Relaxed structures: P63/mmc MoTe2(0001) on Pnma LaYO3(110)

6 cells of MoTe2(0001) on 1 of LaYO3(110), with [1-100] along [001]; the film is strained by −1.9% and −4.5% in the plane and +2.7% along its normal. The learned potential PET-MAD placed the film on the substrate, for up to three pairs of terminations. DFT then relaxed up to 6 Å on each side of the interface, with the rest of the substrate held and the rest of the film rigid, and the same atoms of each slab alone.

The strained slab of P63/mmc MoTe2(0001) alone (24 Mo and 48 Te atoms), relaxed in r2SCAN+rVV10:
72
Lattice="5.8676 0 0 0 10.437 0 0 0 40.32" pbc="T T F"
Te 1.93 0.207 7.458
Te 4.864 1.945 7.457
Te 1.931 3.685 7.458
Te 4.863 5.425 7.457
Te 1.93 7.165 7.457
Te 4.864 8.904 7.458
Mo 5.827 0.208 9.29
Mo 2.894 1.946 9.29
Mo 5.827 3.686 9.289
Mo 2.895 5.426 9.289
Mo 5.828 7.165 9.289
Mo 2.894 8.905 9.289
Te 1.93 0.206 11.127
Te 4.863 1.945 11.128
Te 1.93 3.685 11.126
Te 4.863 5.427 11.127
Te 1.93 7.165 11.126
Te 4.864 8.904 11.127
Te 5.802 0.218 14.67
Te 2.869 1.958 14.67
Te 5.802 3.697 14.67
Te 2.869 5.437 14.67
Te 5.802 7.176 14.67
Te 2.869 8.916 14.67
Mo 1.903 0.218 16.508
Mo 4.837 1.957 16.508
Mo 1.903 3.697 16.508
Mo 4.837 5.436 16.508
Mo 1.903 7.176 16.508
Mo 4.837 8.915 16.508
Te 5.803 0.219 18.346
Te 2.869 1.958 18.346
Te 5.803 3.698 18.346
Te 2.869 5.437 18.346
Te 5.803 7.177 18.346
Te 2.869 8.916 18.346
Te 1.906 0.218 21.974
Te 4.84 1.958 21.974
Te 1.906 3.697 21.974
Te 4.84 5.437 21.974
Te 1.906 7.176 21.974
Te 4.84 8.916 21.974
Mo 5.806 0.219 23.812
Mo 2.872 1.959 23.812
Mo 5.806 3.698 23.812
Mo 2.872 5.438 23.812
Mo 5.806 7.177 23.812
Mo 2.872 8.917 23.812
Te 1.905 0.218 25.65
Te 4.838 1.957 25.65
Te 1.905 3.697 25.65
Te 4.838 5.436 25.65
Te 1.905 7.176 25.65
Te 4.838 8.915 25.65
Te 5.793 0.209 29.194
Te 2.859 1.948 29.194
Te 5.793 3.688 29.194
Te 2.859 5.427 29.194
Te 5.793 7.167 29.194
Te 2.859 8.906 29.194
Mo 1.896 0.209 31.031
Mo 4.83 1.948 31.031
Mo 1.896 3.688 31.031
Mo 4.83 5.427 31.031
Mo 1.896 7.167 31.031
Mo 4.83 8.906 31.031
Te 5.794 0.209 32.863
Te 2.86 1.949 32.863
Te 5.794 3.688 32.863
Te 2.86 5.428 32.863
Te 5.794 7.167 32.863
Te 2.86 8.907 32.863
